Relaxed crystal structures

In4SnS4 (Pa-3), relaxed in HSEsol:
{"group": "Pa-3", "cell": {"a": 12.376}, "sites": [["In", "8c", 0.2285, 0.2285, 0.2285], ["In", "24d", 0.028, 0.5676, 0.7299], ["Sn", "8c", 0.0998, 0.0998, 0.0998], ["S", "8c", 0.4238, 0.4238, 0.4238], ["S", "24d", 0.0754, 0.7434, 0.174]]}

Al4SnTe4 (Pa-3), relaxed in HSEsol:
{"group": "Pa-3", "cell": {"a": 12.81}, "sites": [["Al", "8c", 0.2189, 0.2189, 0.2189], ["Al", "24d", 0.042, 0.5662, 0.7184], ["Sn", "8c", 0.0979, 0.0979, 0.0979], ["Te", "8c", 0.4191, 0.4191, 0.4191], ["Te", "24d", 0.08, 0.74, 0.1622]]}

Ga4GeS4 (Pa-3), relaxed in HSEsol:
{"group": "Pa-3", "cell": {"a": 11.403}, "sites": [["Ga", "8c", 0.2224, 0.2224, 0.2224], ["Ga", "24d", 0.0377, 0.5662, 0.7235], ["Ge", "8c", 0.0994, 0.0994, 0.0994], ["S", "8c", 0.4192, 0.4192, 0.4192], ["S", "24d", 0.0822, 0.746, 0.1637]]}

Ga4GeSe4 (Pa-3), relaxed in HSEsol:
{"group": "Pa-3", "cell": {"a": 11.824}, "sites": [["Ga", "8c", 0.2191, 0.2191, 0.2191], ["Ga", "24d", 0.0431, 0.5631, 0.7195], ["Ge", "8c", 0.0996, 0.0996, 0.0996], ["Se", "8c", 0.42, 0.42, 0.42], ["Se", "24d", 0.081, 0.7441, 0.1615]]}

Tl4SiS4 (Cc), relaxed in HSEsol:
{"group": "Cc", "cell": {"a": 12.503, "b": 11.241, "c": 7.636, "beta": 113.79}, "sites": [["Tl", "4a", 0.101, 0.1119, 0], ["Tl", "4a", 0.9099, 0.5032, -0.0832], ["Tl", "4a", 0.7416, 0.8688, -0.0624], ["Tl", "4a", 0.315, 0.7185, 0.9652], ["Si", "4a", 0.0263, 0.7928, -0.0254], ["S", "4a", 0.1927, 0.8571, 0.1605], ["S", "4a", 0.9462, 0.7199, 0.1477], ["S", "4a", 0.9232, 0.9354, 0.8065], ["S", "4a", 0.0469, 0.6608, 0.7932]]}

Ga4SnS4 (Pa-3), relaxed in HSEsol:
{"group": "Pa-3", "cell": {"a": 11.628}, "sites": [["Ga", "8c", 0.2273, 0.2273, 0.2273], ["Ga", "24d", 0.0309, 0.574, 0.7279], ["Sn", "8c", 0.0984, 0.0984, 0.0984], ["S", "8c", 0.4189, 0.4189, 0.4189], ["S", "24d", 0.0814, 0.7435, 0.1675]]}

Ga4SiSe4 (I-4), relaxed in HSEsol:
{"group": "I-4", "cell": {"a": 8.742, "c": 5.566}, "sites": [["Ga", "8g", 0.193, 0.1013, 0.2518], ["Si", "2a", 0, 0, 0], ["Se", "8g", 0.404, 0.1881, 0.9978]]}

Ga4SiSe4 (I-4), relaxed in HSE06:
{"group": "I-4", "cell": {"a": 8.849, "c": 5.649}, "sites": [["Ga", "8g", 0.1916, 0.1014, 0.251], ["Si", "2a", 0, 0, 0], ["Se", "8g", 0.4027, 0.1909, 1.0023]]}

SiB4Se4 (I-4), relaxed in HSEsol:
{"group": "I-4", "cell": {"a": 7.507, "c": 4.781}, "sites": [["B", "8g", 0.1928, 0.1023, 0.2534], ["Si", "2a", 0, 0, 0], ["Se", "8g", 0.3981, 0.1979, 0.0092]]}

Al4SiTe4 (I-4), relaxed in HSEsol:
{"group": "I-4", "cell": {"a": 9.323, "c": 5.927}, "sites": [["Al", "8g", 0.187, 0.096, 0.2395], ["Si", "2a", 0, 0, 0], ["Te", "8g", 0.4057, 0.1885, 0.9922]]}

PbGa4S4 (Pa-3), relaxed in HSEsol:
{"group": "Pa-3", "cell": {"a": 11.698}, "sites": [["Ga", "8c", 0.2285, 0.2285, 0.2285], ["Ga", "24d", 0.0293, 0.5764, 0.7289], ["Pb", "8c", 0.098, 0.098, 0.098], ["S", "8c", 0.4186, 0.4186, 0.4186], ["S", "24d", 0.0814, 0.7427, 0.168]]}

Ga4SiTe4 (I-4), relaxed in HSEsol:
{"group": "I-4", "cell": {"a": 9.261, "c": 5.884}, "sites": [["Ga", "8g", 0.1864, 0.0951, 0.2379], ["Si", "2a", 0, 0, 0], ["Te", "8g", 0.4067, 0.1873, 0.989]]}
